Relaxed structures from a DFT study of these cases:
- the reaction OH* + PhSH → SPh* + H2O (PhSH = benzenethiol) on amorphous Al2O3 with 7.2 OH per nm²
- the reaction PhSH → SPh* + H* (by S-H scission; PhSH = benzenethiol) on amorphous Al2O3 with 7.2 OH per nm²
- benzenethiol adsorbed on amorphous Al2O3 with 7.2 OH per nm²

They can include metastable forms and reference structures, such as a clean host or a free molecule. Learned potentials proposed many of the starting structures, and made any amorphous part.

A slab (Al36C6H18O60S), relaxed in r2SCAN+rVV10 with the first 52 atoms held:
121
Lattice="10.3634 0 0 -0.0736 10.699 0 0 0 32.5" pbc="T T F"
H 0.559 4.656 6
H 9.607 0.713 6.198
H 5.632 10.403 6.731
O 0.467 5.129 6.828
O 9.748 10.666 6.761
H 9.216 6.821 7.071
O 5.081 10.394 7.52
H 5.85 3.325 7.611
H 1.074 0.032 7.696
O 8.667 6.339 7.703
O 9.895 2.857 7.856
O 7.309 9.059 7.923
O 7.394 1.112 8.008
O 5.21 2.731 8.013
O 2.407 3.369 8.13
Al 9.449 4.684 8.081
Al 1.776 5.05 8.104
O 2.843 6.349 8.106
Al 8.641 10.293 8.097
O 1.708 0.529 8.281
Al 1.059 2.227 8.485
Al 5.694 1.061 8.626
O 7.882 4.029 8.639
O 9.609 8.793 8.656
Al 8.473 2.212 8.85
Al 5.698 9.097 8.78
Al 8.071 7.672 8.858
O 3.776 9.044 9.201
Al 3.864 3.176 9.336
O 0.419 4.942 9.326
O 9.387 0.712 9.424
Al 3.141 7.388 9.432
O 4.031 1.361 9.509
O 6.329 7.542 9.528
Al 2.936 10.63 9.5
O 5.972 10.427 9.972
Al 6.879 4.149 10.114
O 0.801 2.328 10.245
O 5.134 4.168 10.174
Al 10.305 8.272 10.16
O 1.593 7.613 10.329
O 9.011 7.104 10.36
O 7.605 2.534 10.503
O 2.728 4.054 10.619
Al 0.226 0.58 10.739
O 4.096 6.629 10.674
Al 0.954 4.024 10.782
O 1.936 10.629 10.955
O 7.274 5.504 11.122
Al 5.875 6.843 11.183
O 9.971 9.604 11.252
Al 4.009 4.947 11.604
Al 5.879 10.122 11.641
Al 8.892 5.929 11.703
O 10.067 4.559 11.952
Al 8.007 1.816 12.093
Al 1.994 7.276 12.083
O 9.726 1.309 12.2
O 6.366 8.454 12.194
O 4.382 10.551 12.497
O 6.872 0.554 12.586
O 2.478 5.649 12.573
O 5.238 5.971 12.618
O 0.285 7.438 12.678
Al 2.549 10.398 12.687
O 4.494 3.6 12.806
Al 10.099 9.141 12.901
O 2.754 8.532 13.065
O 7.609 3.116 13.185
O 2.296 1.446 13.294
O 8.626 5.927 13.512
O 0.894 10.237 13.525
Al 0.381 1.224 13.71
Al 3.508 2.546 13.792
Al 6.013 3.346 13.808
Al 9.704 4.357 13.825
Al 7.073 8.517 13.872
Al 5.36 0.236 14.038
O 8.821 8.619 13.956
O 0.193 2.887 14.338
Al 2.258 5.402 14.311
Al 5.144 6.155 14.321
O 5.062 1.915 14.498
Al 9.963 7.053 14.463
O 0.557 5.522 14.551
O 2.6 3.717 14.808
O 6.498 7.154 14.798
O 6.619 9.992 14.797
O 9.42 0.83 14.934
H 1.665 3.342 14.908
O 6.042 4.728 14.932
O 3.504 6.555 14.876
Al 2.861 8.352 14.935
O 3.879 10.019 14.899
Al 7.654 5.639 15.099
O 1.005 8.041 15.19
O 8.654 4.162 15.37
Al 9.251 2.513 15.732
Al 8.033 10.652 15.689
O 8.851 6.772 15.933
H 3.884 10.101 15.869
H 0.887 8.25 16.126
O 7.643 1.605 16.312
H 8.566 7.614 16.345
O 3.082 8.596 16.678
O 8.418 9.416 16.846
H 7.072 1.867 17.035
H 2.953 7.848 17.262
S 0.242 2.331 17.539
H 8.971 9.641 17.597
H 2.803 3.584 17.75
C 0.706 3.993 17.951
C 2.063 4.328 18.016
H 9.07 4.712 18.247
C 10.123 4.96 18.294
C 2.458 5.592 18.437
H 3.516 5.823 18.506
C 0.158 6.225 18.703
C 1.508 6.547 18.789
H 9.768 6.956 18.975
H 1.814 7.524 19.146
